Relaxed structures from a DFT study of these cases:
- a 2-atom Ti cluster on Ti(0001)
- a single Ti adatom on Ti(0001)
- a 3-atom Ti cluster on Ti(0001)
- a 4-atom Ti cluster on Ti(0001)
- a 5-atom Ti cluster on Ti(0001)
- a 6-atom Ti cluster on Ti(0001)

They can include metastable forms and reference structures, such as a clean host or a free molecule. Learned potentials proposed many of the starting structures, and made any amorphous part.

A slab (Ti68, net moment 13.7 μB), relaxed in PBEsol with the first 32 atoms held:
68
Lattice="11.6044 0 0 5.8022 10.0497 0 0 0 25.1666" pbc="T T F"
Ti 0 0 1.982
Ti 2.901 0 1.982
Ti 5.802 0 1.982
Ti 8.703 0 1.982
Ti 1.45 2.512 1.982
Ti 4.352 2.512 1.982
Ti 7.253 2.512 1.982
Ti 10.154 2.512 1.982
Ti 2.901 5.025 1.982
Ti 5.802 5.025 1.982
Ti 8.703 5.025 1.982
Ti 11.604 5.025 1.982
Ti 4.352 7.537 1.982
Ti 7.253 7.537 1.982
Ti 10.154 7.537 1.982
Ti 13.055 7.537 1.982
Ti 2.901 1.675 4.273
Ti 5.802 1.675 4.273
Ti 8.703 1.675 4.273
Ti 11.604 1.675 4.273
Ti 4.352 4.187 4.273
Ti 7.253 4.187 4.273
Ti 10.154 4.187 4.273
Ti 13.055 4.187 4.273
Ti 5.802 6.7 4.273
Ti 8.703 6.7 4.273
Ti 11.604 6.7 4.273
Ti 14.506 6.7 4.273
Ti 7.253 9.212 4.273
Ti 10.154 9.212 4.273
Ti 13.055 9.212 4.273
Ti 15.956 9.212 4.273
Ti 2.904 5.003 6.545
Ti 4.375 7.551 6.544
Ti 13.037 7.55 6.546
Ti 8.707 0.015 6.606
Ti 5.817 5.019 6.605
Ti 11.596 5.019 6.606
Ti 0.037 0.006 6.677
Ti 2.905 0.004 6.65
Ti 5.777 0.009 6.678
Ti 1.466 2.486 6.677
Ti 4.345 2.484 6.679
Ti 7.28 7.566 6.678
Ti 10.138 7.562 6.678
Ti 7.261 2.518 6.752
Ti 10.152 2.515 6.752
Ti 8.704 5.022 6.752
Ti 5.736 6.703 8.748
Ti 4.317 4.25 8.752
Ti 13.091 4.247 8.752
Ti 11.675 6.701 8.752
Ti 14.509 6.702 8.77
Ti 13.092 9.151 8.753
Ti 15.926 9.153 8.75
Ti 2.902 1.647 8.864
Ti 8.704 1.556 8.896
Ti 5.794 1.669 8.893
Ti 11.619 1.67 8.888
Ti 7.15 4.248 8.896
Ti 10.257 4.247 8.893
Ti 8.707 6.714 8.891
Ti 7.282 9.23 8.865
Ti 10.13 9.227 8.86
Ti 4.252 5.929 10.974
Ti 13.173 5.929 10.978
Ti 14.512 8.252 10.976
Ti 14.5 6.698 12.953

A slab (Ti68, net moment 12.5 μB), relaxed in PBEsol with the first 32 atoms held:
68
Lattice="11.6044 0 0 5.8022 10.0497 0 0 0 25.1666" pbc="T T F"
Ti 0 0 1.982
Ti 2.901 0 1.982
Ti 5.802 0 1.982
Ti 8.703 0 1.982
Ti 1.45 2.512 1.982
Ti 4.352 2.512 1.982
Ti 7.253 2.512 1.982
Ti 10.154 2.512 1.982
Ti 2.901 5.025 1.982
Ti 5.802 5.025 1.982
Ti 8.703 5.025 1.982
Ti 11.604 5.025 1.982
Ti 4.352 7.537 1.982
Ti 7.253 7.537 1.982
Ti 10.154 7.537 1.982
Ti 13.055 7.537 1.982
Ti 2.901 1.675 4.273
Ti 5.802 1.675 4.273
Ti 8.703 1.675 4.273
Ti 11.604 1.675 4.273
Ti 4.352 4.187 4.273
Ti 7.253 4.187 4.273
Ti 10.154 4.187 4.273
Ti 13.055 4.187 4.273
Ti 5.802 6.7 4.273
Ti 8.703 6.7 4.273
Ti 11.604 6.7 4.273
Ti 14.506 6.7 4.273
Ti 7.253 9.212 4.273
Ti 10.154 9.212 4.273
Ti 13.055 9.212 4.273
Ti 15.956 9.212 4.273
Ti 2.898 0 6.536
Ti 10.15 7.526 6.542
Ti 11.61 10.044 6.532
Ti 4.349 2.538 6.634
Ti 7.304 2.518 6.649
Ti 13.069 7.533 6.65
Ti 8.708 0.037 6.66
Ti 11.601 0.033 6.66
Ti 13.011 2.514 6.651
Ti 2.9 5.017 6.708
Ti 5.806 5.012 6.708
Ti 8.721 5.012 6.662
Ti 11.594 5 6.656
Ti 7.247 7.531 6.656
Ti 15.956 7.549 6.705
Ti 10.154 2.503 6.767
Ti 2.908 1.625 8.739
Ti 5.801 1.626 8.728
Ti 7.28 4.17 8.841
Ti 13.034 4.169 8.841
Ti 8.755 6.736 8.783
Ti 11.558 6.731 8.76
Ti 7.308 9.24 8.772
Ti 10.158 9.22 8.775
Ti 13.001 9.237 8.768
Ti 15.956 9.25 8.834
Ti 8.646 1.644 8.924
Ti 11.661 1.645 8.919
Ti 4.352 4.162 8.874
Ti 10.156 4.241 8.902
Ti 5.816 6.705 8.855
Ti 14.491 6.705 8.86
Ti 3.034 0.02 10.985
Ti 5.723 0.047 10.975
Ti 10.203 7.758 11.006
Ti 10.196 9.337 12.952

A slab (Ti68, net moment 12.3 μB), relaxed in r2SCAN+rVV10 with the first 32 atoms held:
68
Lattice="11.712 0 0 5.856 10.1429 0 0 0 25.4" pbc="T T F"
Ti 0 0 2
Ti 2.928 0 2
Ti 5.856 0 2
Ti 8.784 0 2
Ti 1.464 2.535 2
Ti 4.392 2.535 2
Ti 7.32 2.535 2
Ti 10.248 2.535 2
Ti 2.928 5.072 2
Ti 5.856 5.072 2
Ti 8.784 5.072 2
Ti 11.712 5.072 2
Ti 4.392 7.607 2
Ti 7.32 7.607 2
Ti 10.248 7.607 2
Ti 13.176 7.607 2
Ti 2.928 1.691 4.313
Ti 5.856 1.691 4.313
Ti 8.784 1.691 4.313
Ti 11.712 1.691 4.313
Ti 4.392 4.226 4.313
Ti 7.32 4.226 4.313
Ti 10.248 4.226 4.313
Ti 13.176 4.226 4.313
Ti 5.856 6.762 4.313
Ti 8.784 6.762 4.313
Ti 11.712 6.762 4.313
Ti 14.64 6.762 4.313
Ti 7.32 9.297 4.313
Ti 10.248 9.297 4.313
Ti 13.176 9.297 4.313
Ti 16.104 9.297 4.313
Ti 7.269 2.511 6.614
Ti 10.295 2.527 6.618
Ti 8.792 5.064 6.607
Ti 2.934 0.026 6.749
Ti 5.824 5.113 6.726
Ti 11.727 5.098 6.731
Ti 7.313 7.601 6.703
Ti 10.244 7.621 6.709
Ti 14.64 9.99 6.723
Ti 5.904 0.026 6.841
Ti 11.656 0.039 6.832
Ti 2.922 5.005 6.823
Ti 4.446 7.598 6.833
Ti 13.137 7.596 6.827
Ti 4.446 2.547 6.863
Ti 13.127 2.543 6.862
Ti 8.785 1.639 8.643
Ti 7.369 4.147 8.807
Ti 10.182 4.15 8.844
Ti 8.786 6.653 8.932
Ti 7.342 9.271 8.941
Ti 2.928 1.718 9.012
Ti 11.575 6.726 9.028
Ti 14.645 6.729 8.98
Ti 10.221 9.272 8.973
Ti 5.991 1.728 9.114
Ti 11.574 1.736 9.114
Ti 4.485 4.279 9.07
Ti 13.08 4.278 9.073
Ti 6.002 6.725 9.054
Ti 13.183 9.309 9.081
Ti 16.101 9.309 9.08
Ti 8.792 2.593 10.842
Ti 7.452 5.17 11.073
Ti 10.149 5.223 11.095
Ti 8.719 7.853 11.078

A slab (Ti68, net moment 11.9 μB), relaxed in RPBE with the first 32 atoms held:
68
Lattice="11.8676 0 0 5.9338 10.2777 0 0 0 25.7376" pbc="T T F"
Ti 0 0 2.027
Ti 2.967 0 2.027
Ti 5.934 0 2.027
Ti 8.9 0 2.027
Ti 1.483 2.569 2.027
Ti 4.451 2.569 2.027
Ti 7.418 2.569 2.027
Ti 10.384 2.569 2.027
Ti 2.967 5.139 2.027
Ti 5.934 5.139 2.027
Ti 8.9 5.139 2.027
Ti 11.867 5.139 2.027
Ti 4.451 7.708 2.027
Ti 7.418 7.708 2.027
Ti 10.384 7.708 2.027
Ti 13.351 7.708 2.027
Ti 2.967 1.713 4.37
Ti 5.934 1.713 4.37
Ti 8.9 1.713 4.37
Ti 11.867 1.713 4.37
Ti 4.451 4.282 4.37
Ti 7.418 4.282 4.37
Ti 10.384 4.282 4.37
Ti 13.351 4.282 4.37
Ti 5.934 6.852 4.37
Ti 8.9 6.852 4.37
Ti 11.867 6.852 4.37
Ti 14.835 6.852 4.37
Ti 7.418 9.421 4.37
Ti 10.384 9.421 4.37
Ti 13.351 9.421 4.37
Ti 16.318 9.421 4.37
Ti 7.344 2.527 6.695
Ti 10.447 2.593 6.715
Ti 8.92 5.088 6.664
Ti 7.373 7.686 6.685
Ti 3.026 0.024 6.785
Ti 11.761 0.063 6.839
Ti 11.877 5.146 6.791
Ti 5.907 5.206 6.757
Ti 10.382 7.739 6.758
Ti 14.83 10.14 6.83
Ti 5.945 0.021 6.923
Ti 1.467 2.529 6.928
Ti 4.499 2.603 6.94
Ti 2.964 5.102 6.892
Ti 4.503 7.725 6.883
Ti 13.316 7.706 6.856
Ti 8.915 1.754 8.803
Ti 7.442 9.422 8.85
Ti 7.425 4.22 8.888
Ti 10.34 4.268 9.024
Ti 8.864 6.773 8.95
Ti 11.736 6.808 9.038
Ti 14.822 6.86 9.045
Ti 2.995 1.655 9.092
Ti 13.291 4.308 9.109
Ti 4.552 4.376 9.124
Ti 6.082 6.897 9.149
Ti 10.293 9.315 9.111
Ti 13.351 9.392 9.111
Ti 6.056 1.753 9.175
Ti 11.74 1.758 9.162
Ti 16.346 9.417 9.159
Ti 8.827 3.154 11.016
Ti 8.127 8.128 11.048
Ti 7.355 5.525 11.166
Ti 10.049 5.78 11.249

A slab (Ti68, net moment 11.6 μB), relaxed in r2SCAN+rVV10 with the first 32 atoms held:
68
Lattice="11.712 0 0 5.856 10.1429 0 0 0 25.4" pbc="T T F"
Ti 0 0 2
Ti 2.928 0 2
Ti 5.856 0 2
Ti 8.784 0 2
Ti 1.464 2.535 2
Ti 4.392 2.535 2
Ti 7.32 2.535 2
Ti 10.248 2.535 2
Ti 2.928 5.072 2
Ti 5.856 5.072 2
Ti 8.784 5.072 2
Ti 11.712 5.072 2
Ti 4.392 7.607 2
Ti 7.32 7.607 2
Ti 10.248 7.607 2
Ti 13.176 7.607 2
Ti 2.928 1.691 4.313
Ti 5.856 1.691 4.313
Ti 8.784 1.691 4.313
Ti 11.712 1.691 4.313
Ti 4.392 4.226 4.313
Ti 7.32 4.226 4.313
Ti 10.248 4.226 4.313
Ti 13.176 4.226 4.313
Ti 5.856 6.762 4.313
Ti 8.784 6.762 4.313
Ti 11.712 6.762 4.313
Ti 14.64 6.762 4.313
Ti 7.32 9.297 4.313
Ti 10.248 9.297 4.313
Ti 13.176 9.297 4.313
Ti 16.104 9.297 4.313
Ti 4.407 7.524 6.622
Ti 13.19 7.647 6.614
Ti 8.719 0.041 6.663
Ti 0.089 0.055 6.734
Ti 5.914 5.106 6.727
Ti 14.567 5.056 6.666
Ti 10.184 7.631 6.719
Ti 11.713 10.118 6.671
Ti 2.906 0.031 6.801
Ti 4.392 2.478 6.752
Ti 7.346 2.548 6.85
Ti 10.204 2.476 6.849
Ti 11.74 5.01 6.775
Ti 8.803 5.091 6.828
Ti 7.286 7.664 6.827
Ti 13.184 2.594 6.866
Ti 16.113 9.253 8.701
Ti 4.389 4.294 8.781
Ti 11.693 6.836 8.812
Ti 14.609 6.793 8.88
Ti 13.208 9.241 8.943
Ti 10.291 9.326 8.923
Ti 5.863 1.608 8.984
Ti 11.688 1.698 9.046
Ti 10.276 4.231 9.025
Ti 8.773 6.794 9.029
Ti 2.946 1.73 9.068
Ti 7.261 4.246 9.057
Ti 13.267 4.376 9.147
Ti 5.782 6.796 9.057
Ti 7.325 9.327 9.079
Ti 8.767 1.509 9.153
Ti 15.066 8.768 10.94
Ti 4.009 5.743 10.967
Ti 12.947 6.885 11.028
Ti 12.048 9.609 11.105

A slab (Ti68, net moment 12.4 μB), relaxed in RPBE with the first 32 atoms held:
68
Lattice="11.8676 0 0 5.9338 10.2777 0 0 0 25.7376" pbc="T T F"
Ti 0 0 2.027
Ti 2.967 0 2.027
Ti 5.934 0 2.027
Ti 8.9 0 2.027
Ti 1.483 2.569 2.027
Ti 4.451 2.569 2.027
Ti 7.418 2.569 2.027
Ti 10.384 2.569 2.027
Ti 2.967 5.139 2.027
Ti 5.934 5.139 2.027
Ti 8.9 5.139 2.027
Ti 11.867 5.139 2.027
Ti 4.451 7.708 2.027
Ti 7.418 7.708 2.027
Ti 10.384 7.708 2.027
Ti 13.351 7.708 2.027
Ti 2.967 1.713 4.37
Ti 5.934 1.713 4.37
Ti 8.9 1.713 4.37
Ti 11.867 1.713 4.37
Ti 4.451 4.282 4.37
Ti 7.418 4.282 4.37
Ti 10.384 4.282 4.37
Ti 13.351 4.282 4.37
Ti 5.934 6.852 4.37
Ti 8.9 6.852 4.37
Ti 11.867 6.852 4.37
Ti 14.835 6.852 4.37
Ti 7.418 9.421 4.37
Ti 10.384 9.421 4.37
Ti 13.351 9.421 4.37
Ti 16.318 9.421 4.37
Ti 2.967 5.125 6.715
Ti 4.46 7.714 6.711
Ti 13.339 7.715 6.716
Ti 0.031 0.003 6.841
Ti 2.967 0 6.835
Ti 5.907 0.004 6.843
Ti 8.899 0.017 6.773
Ti 1.495 2.544 6.843
Ti 4.44 2.543 6.843
Ti 5.948 5.128 6.772
Ti 11.854 5.131 6.777
Ti 7.436 7.734 6.841
Ti 10.369 7.73 6.844
Ti 7.427 2.575 6.897
Ti 10.375 2.572 6.895
Ti 8.898 5.129 6.896
Ti 4.414 4.351 8.968
Ti 13.387 4.351 8.97
Ti 5.858 6.85 8.96
Ti 11.946 6.848 8.972
Ti 14.834 6.851 9.011
Ti 13.393 9.356 8.969
Ti 16.278 9.356 8.96
Ti 8.901 1.608 9.101
Ti 2.967 1.694 9.072
Ti 5.937 1.715 9.086
Ti 11.865 1.714 9.085
Ti 7.326 4.335 9.102
Ti 10.468 4.331 9.097
Ti 8.9 6.848 9.086
Ti 7.432 9.43 9.075
Ti 10.368 9.431 9.07
Ti 4.355 6.078 11.276
Ti 13.496 6.073 11.284
Ti 14.86 8.434 11.278
Ti 14.871 6.869 13.362

A slab (Ti69, net moment 10.6 μB), relaxed in PBEsol with the first 32 atoms held:
69
Lattice="11.6044 0 0 5.8022 10.0497 0 0 0 25.1666" pbc="T T F"
Ti 0 0 1.982
Ti 2.901 0 1.982
Ti 5.802 0 1.982
Ti 8.703 0 1.982
Ti 1.45 2.512 1.982
Ti 4.352 2.512 1.982
Ti 7.253 2.512 1.982
Ti 10.154 2.512 1.982
Ti 2.901 5.025 1.982
Ti 5.802 5.025 1.982
Ti 8.703 5.025 1.982
Ti 11.604 5.025 1.982
Ti 4.352 7.537 1.982
Ti 7.253 7.537 1.982
Ti 10.154 7.537 1.982
Ti 13.055 7.537 1.982
Ti 2.901 1.675 4.273
Ti 5.802 1.675 4.273
Ti 8.703 1.675 4.273
Ti 11.604 1.675 4.273
Ti 4.352 4.187 4.273
Ti 7.253 4.187 4.273
Ti 10.154 4.187 4.273
Ti 13.055 4.187 4.273
Ti 5.802 6.7 4.273
Ti 8.703 6.7 4.273
Ti 11.604 6.7 4.273
Ti 14.506 6.7 4.273
Ti 7.253 9.212 4.273
Ti 10.154 9.212 4.273
Ti 13.055 9.212 4.273
Ti 15.956 9.212 4.273
Ti 7.172 2.491 6.505
Ti 8.746 4.995 6.528
Ti 10.128 7.608 6.505
Ti 2.965 0.019 6.63
Ti 4.359 2.438 6.629
Ti 10.193 2.611 6.641
Ti 11.535 4.933 6.639
Ti 5.807 5.104 6.554
Ti 7.178 7.486 6.556
Ti 13.143 7.608 6.622
Ti 14.482 9.929 6.621
Ti 11.46 0.102 6.663
Ti 14.341 5.087 6.662
Ti 1.524 2.455 6.796
Ti 4.434 7.476 6.758
Ti 11.648 10.02 6.769
Ti 8.74 1.601 8.588
Ti 4.287 4.18 8.614
Ti 11.682 6.693 8.588
Ti 7.219 9.263 8.615
Ti 7.234 4.121 8.739
Ti 8.745 6.742 8.739
Ti 11.529 1.747 8.94
Ti 5.895 1.771 8.945
Ti 12.948 4.2 8.936
Ti 14.536 6.695 8.916
Ti 10.113 9.074 8.945
Ti 15.966 9.174 8.911
Ti 3.019 1.599 8.982
Ti 13.076 9.193 8.985
Ti 10.019 4.26 9.081
Ti 5.981 6.59 9.095
Ti 7.999 2.638 10.746
Ti 5.583 3.994 10.75
Ti 10.414 6.82 10.746
Ti 8.032 8.234 10.75
Ti 8.01 5.42 10.872

A slab (Ti69, net moment 10.8 μB), relaxed in PBEsol with the first 32 atoms held:
69
Lattice="11.6044 0 0 5.8022 10.0497 0 0 0 25.1666" pbc="T T F"
Ti 0 0 1.982
Ti 2.901 0 1.982
Ti 5.802 0 1.982
Ti 8.703 0 1.982
Ti 1.45 2.512 1.982
Ti 4.352 2.512 1.982
Ti 7.253 2.512 1.982
Ti 10.154 2.512 1.982
Ti 2.901 5.025 1.982
Ti 5.802 5.025 1.982
Ti 8.703 5.025 1.982
Ti 11.604 5.025 1.982
Ti 4.352 7.537 1.982
Ti 7.253 7.537 1.982
Ti 10.154 7.537 1.982
Ti 13.055 7.537 1.982
Ti 2.901 1.675 4.273
Ti 5.802 1.675 4.273
Ti 8.703 1.675 4.273
Ti 11.604 1.675 4.273
Ti 4.352 4.187 4.273
Ti 7.253 4.187 4.273
Ti 10.154 4.187 4.273
Ti 13.055 4.187 4.273
Ti 5.802 6.7 4.273
Ti 8.703 6.7 4.273
Ti 11.604 6.7 4.273
Ti 14.506 6.7 4.273
Ti 7.253 9.212 4.273
Ti 10.154 9.212 4.273
Ti 13.055 9.212 4.273
Ti 15.956 9.212 4.273
Ti 2.852 0.007 6.546
Ti 8.608 5.09 6.541
Ti 10.199 7.512 6.511
Ti 7.282 7.553 6.517
Ti 11.655 10.02 6.509
Ti 10.179 2.356 6.636
Ti 4.283 2.518 6.599
Ti 11.7 5.081 6.583
Ti 17.392 10.027 6.646
Ti 8.607 0.039 6.723
Ti 7.431 2.625 6.669
Ti 5.792 4.89 6.707
Ti 13.046 7.581 6.728
Ti 15.911 7.574 6.674
Ti 12.998 2.533 6.753
Ti 2.95 5.014 6.766
Ti 10.156 4.163 8.536
Ti 5.86 1.72 8.578
Ti 5.834 6.676 8.697
Ti 10.207 9.311 8.723
Ti 8.791 6.807 8.81
Ti 7.152 9.116 8.802
Ti 2.953 1.571 8.888
Ti 11.624 1.606 8.948
Ti 12.968 4.238 8.932
Ti 11.523 6.65 8.927
Ti 14.496 6.697 8.895
Ti 12.925 9.3 8.95
Ti 15.894 9.257 8.872
Ti 8.726 1.706 8.975
Ti 4.407 4.055 8.959
Ti 7.397 4.394 9.028
Ti 5.038 0.844 10.723
Ti 9.722 5.248 10.717
Ti 7.418 7.112 10.911
Ti 8.445 9.758 10.866
Ti 10.158 7.851 10.991

A slab (Ti69, net moment 11.5 μB), relaxed in PBEsol with the first 32 atoms held:
69
Lattice="11.6044 0 0 5.8022 10.0497 0 0 0 25.1666" pbc="T T F"
Ti 0 0 1.982
Ti 2.901 0 1.982
Ti 5.802 0 1.982
Ti 8.703 0 1.982
Ti 1.45 2.512 1.982
Ti 4.352 2.512 1.982
Ti 7.253 2.512 1.982
Ti 10.154 2.512 1.982
Ti 2.901 5.025 1.982
Ti 5.802 5.025 1.982
Ti 8.703 5.025 1.982
Ti 11.604 5.025 1.982
Ti 4.352 7.537 1.982
Ti 7.253 7.537 1.982
Ti 10.154 7.537 1.982
Ti 13.055 7.537 1.982
Ti 2.901 1.675 4.273
Ti 5.802 1.675 4.273
Ti 8.703 1.675 4.273
Ti 11.604 1.675 4.273
Ti 4.352 4.187 4.273
Ti 7.253 4.187 4.273
Ti 10.154 4.187 4.273
Ti 13.055 4.187 4.273
Ti 5.802 6.7 4.273
Ti 8.703 6.7 4.273
Ti 11.604 6.7 4.273
Ti 14.506 6.7 4.273
Ti 7.253 9.212 4.273
Ti 10.154 9.212 4.273
Ti 13.055 9.212 4.273
Ti 15.956 9.212 4.273
Ti 7.192 2.458 6.538
Ti 8.761 4.971 6.512
Ti 7.168 7.555 6.495
Ti 10.194 2.533 6.576
Ti 11.611 5 6.632
Ti 5.81 5.105 6.562
Ti 10.187 7.598 6.61
Ti 11.496 0.045 6.693
Ti 4.431 2.547 6.712
Ti 2.903 5.019 6.692
Ti 13.05 7.51 6.664
Ti 15.941 7.548 6.696
Ti 8.745 10.015 6.661
Ti 14.485 9.952 6.654
Ti 5.754 0.052 6.799
Ti 1.451 2.463 6.775
Ti 8.707 1.708 8.641
Ti 7.332 4.122 8.682
Ti 8.575 6.742 8.651
Ti 7.24 9.202 8.692
Ti 3.013 1.627 8.847
Ti 10.122 4.161 8.838
Ti 4.427 4.26 8.822
Ti 11.513 6.664 8.795
Ti 11.494 1.717 8.939
Ti 13.043 4.223 8.885
Ti 14.458 6.693 8.875
Ti 5.834 6.787 8.871
Ti 13.025 9.178 8.867
Ti 15.939 9.218 8.95
Ti 5.914 1.772 9.003
Ti 10.064 9.105 9.005
Ti 9.505 5.635 10.836
Ti 8.44 3.16 10.896
Ti 6.554 5.23 10.855
Ti 7.598 7.7 10.92
Ti 8.109 5.457 12.663

A slab (Ti69, net moment 17.1 μB), relaxed in r2SCAN+rVV10 with the first 32 atoms held:
69
Lattice="11.712 0 0 5.856 10.1429 0 0 0 25.4" pbc="T T F"
Ti 0 0 2
Ti 2.928 0 2
Ti 5.856 0 2
Ti 8.784 0 2
Ti 1.464 2.535 2
Ti 4.392 2.535 2
Ti 7.32 2.535 2
Ti 10.248 2.535 2
Ti 2.928 5.072 2
Ti 5.856 5.072 2
Ti 8.784 5.072 2
Ti 11.712 5.072 2
Ti 4.392 7.607 2
Ti 7.32 7.607 2
Ti 10.248 7.607 2
Ti 13.176 7.607 2
Ti 2.928 1.691 4.313
Ti 5.856 1.691 4.313
Ti 8.784 1.691 4.313
Ti 11.712 1.691 4.313
Ti 4.392 4.226 4.313
Ti 7.32 4.226 4.313
Ti 10.248 4.226 4.313
Ti 13.176 4.226 4.313
Ti 5.856 6.762 4.313
Ti 8.784 6.762 4.313
Ti 11.712 6.762 4.313
Ti 14.64 6.762 4.313
Ti 7.32 9.297 4.313
Ti 10.248 9.297 4.313
Ti 13.176 9.297 4.313
Ti 16.104 9.297 4.313
Ti 7.229 2.544 6.617
Ti 5.888 5.146 6.642
Ti 7.271 7.541 6.642
Ti 10.195 7.681 6.617
Ti 2.997 0.034 6.71
Ti 11.593 0.091 6.734
Ti 4.397 2.458 6.71
Ti 10.295 2.618 6.739
Ti 8.829 5.045 6.655
Ti 11.664 4.989 6.739
Ti 14.502 5.128 6.735
Ti 13.266 7.666 6.742
Ti 14.633 10.035 6.741
Ti 1.514 2.506 6.87
Ti 4.471 7.561 6.869
Ti 11.762 10.113 6.875
Ti 8.776 1.667 8.702
Ti 4.386 4.232 8.685
Ti 11.727 6.779 8.702
Ti 7.311 9.299 8.684
Ti 7.326 4.175 8.909
Ti 8.831 6.781 8.91
Ti 2.994 1.652 9.108
Ti 11.658 1.715 9.086
Ti 5.922 1.769 9.076
Ti 13.126 4.26 9.084
Ti 14.697 6.722 9.07
Ti 10.212 9.2 9.076
Ti 13.182 9.294 9.139
Ti 16.166 9.269 9.069
Ti 10.138 4.289 9.182
Ti 6.024 6.664 9.207
Ti 8.176 2.566 10.944
Ti 5.488 4.144 10.859
Ti 10.648 6.85 10.944
Ti 7.936 8.389 10.859
Ti 8.13 5.447 11.102

A slab (Ti69, net moment 15.6 μB), relaxed in RPBE with the first 32 atoms held:
69
Lattice="11.8676 0 0 5.9338 10.2777 0 0 0 25.7376" pbc="T T F"
Ti 0 0 2.027
Ti 2.967 0 2.027
Ti 5.934 0 2.027
Ti 8.9 0 2.027
Ti 1.483 2.569 2.027
Ti 4.451 2.569 2.027
Ti 7.418 2.569 2.027
Ti 10.384 2.569 2.027
Ti 2.967 5.139 2.027
Ti 5.934 5.139 2.027
Ti 8.9 5.139 2.027
Ti 11.867 5.139 2.027
Ti 4.451 7.708 2.027
Ti 7.418 7.708 2.027
Ti 10.384 7.708 2.027
Ti 13.351 7.708 2.027
Ti 2.967 1.713 4.37
Ti 5.934 1.713 4.37
Ti 8.9 1.713 4.37
Ti 11.867 1.713 4.37
Ti 4.451 4.282 4.37
Ti 7.418 4.282 4.37
Ti 10.384 4.282 4.37
Ti 13.351 4.282 4.37
Ti 5.934 6.852 4.37
Ti 8.9 6.852 4.37
Ti 11.867 6.852 4.37
Ti 14.835 6.852 4.37
Ti 7.418 9.421 4.37
Ti 10.384 9.421 4.37
Ti 13.351 9.421 4.37
Ti 16.318 9.421 4.37
Ti 7.343 2.556 6.668
Ti 8.943 5.114 6.694
Ti 5.946 5.218 6.711
Ti 7.355 7.658 6.71
Ti 10.36 7.779 6.669
Ti 3.03 0.022 6.789
Ti 11.734 0.097 6.815
Ti 4.461 2.503 6.79
Ti 10.422 2.667 6.809
Ti 11.801 5.056 6.808
Ti 14.681 5.201 6.813
Ti 13.435 7.782 6.793
Ti 14.812 10.168 6.792
Ti 1.552 2.528 6.944
Ti 4.535 7.658 6.918
Ti 11.903 10.258 6.939
Ti 8.92 1.66 8.806
Ti 4.397 4.288 8.816
Ti 11.924 6.858 8.807
Ti 7.386 9.461 8.816
Ti 7.399 4.221 8.971
Ti 8.944 6.898 8.97
Ti 11.802 1.776 9.131
Ti 13.263 4.306 9.131
Ti 14.869 6.842 9.111
Ti 16.34 9.393 9.112
Ti 3.071 1.654 9.169
Ti 6.029 1.831 9.161
Ti 10.329 9.28 9.161
Ti 13.366 9.412 9.19
Ti 10.235 4.37 9.306
Ti 6.119 6.745 9.316
Ti 8.155 2.714 11.03
Ti 5.708 4.117 11.022
Ti 10.627 6.995 11.031
Ti 8.19 8.411 11.023
Ti 8.188 5.552 11.163

A slab (Ti69, net moment 15.4 μB), relaxed in r2SCAN+rVV10 with the first 32 atoms held:
69
Lattice="11.712 0 0 5.856 10.1429 0 0 0 25.4" pbc="T T F"
Ti 0 0 2
Ti 2.928 0 2
Ti 5.856 0 2
Ti 8.784 0 2
Ti 1.464 2.535 2
Ti 4.392 2.535 2
Ti 7.32 2.535 2
Ti 10.248 2.535 2
Ti 2.928 5.072 2
Ti 5.856 5.072 2
Ti 8.784 5.072 2
Ti 11.712 5.072 2
Ti 4.392 7.607 2
Ti 7.32 7.607 2
Ti 10.248 7.607 2
Ti 13.176 7.607 2
Ti 2.928 1.691 4.313
Ti 5.856 1.691 4.313
Ti 8.784 1.691 4.313
Ti 11.712 1.691 4.313
Ti 4.392 4.226 4.313
Ti 7.32 4.226 4.313
Ti 10.248 4.226 4.313
Ti 13.176 4.226 4.313
Ti 5.856 6.762 4.313
Ti 8.784 6.762 4.313
Ti 11.712 6.762 4.313
Ti 14.64 6.762 4.313
Ti 7.32 9.297 4.313
Ti 10.248 9.297 4.313
Ti 13.176 9.297 4.313
Ti 16.104 9.297 4.313
Ti 7.277 2.541 6.645
Ti 8.763 5.058 6.609
Ti 7.298 7.609 6.632
Ti 10.289 2.513 6.669
Ti 5.862 5.086 6.699
Ti 11.753 5.127 6.731
Ti 11.637 0.026 6.819
Ti 4.412 2.547 6.829
Ti 2.954 5.049 6.807
Ti 10.269 7.618 6.759
Ti 13.141 7.608 6.844
Ti 16.111 7.627 6.801
Ti 14.63 10.046 6.763
Ti 8.811 10.141 6.773
Ti 5.869 0.035 6.868
Ti 13.134 2.518 6.853
Ti 8.754 1.706 8.75
Ti 10.232 4.212 8.779
Ti 7.421 4.18 8.898
Ti 8.737 6.725 8.85
Ti 5.918 6.786 8.948
Ti 7.315 9.253 8.866
Ti 2.932 1.683 9.012
Ti 4.481 4.28 9.021
Ti 13.14 4.257 9.029
Ti 14.646 6.739 9.014
Ti 11.614 1.715 9.11
Ti 5.969 1.784 9.093
Ti 11.604 6.729 9.062
Ti 10.197 9.244 9.076
Ti 13.168 9.336 9.08
Ti 16.094 9.296 9.11
Ti 8.279 2.852 11.091
Ti 6.635 5.202 11.123
Ti 9.566 5.243 11.05
Ti 7.839 7.615 11.157
Ti 8.203 5.276 13.1
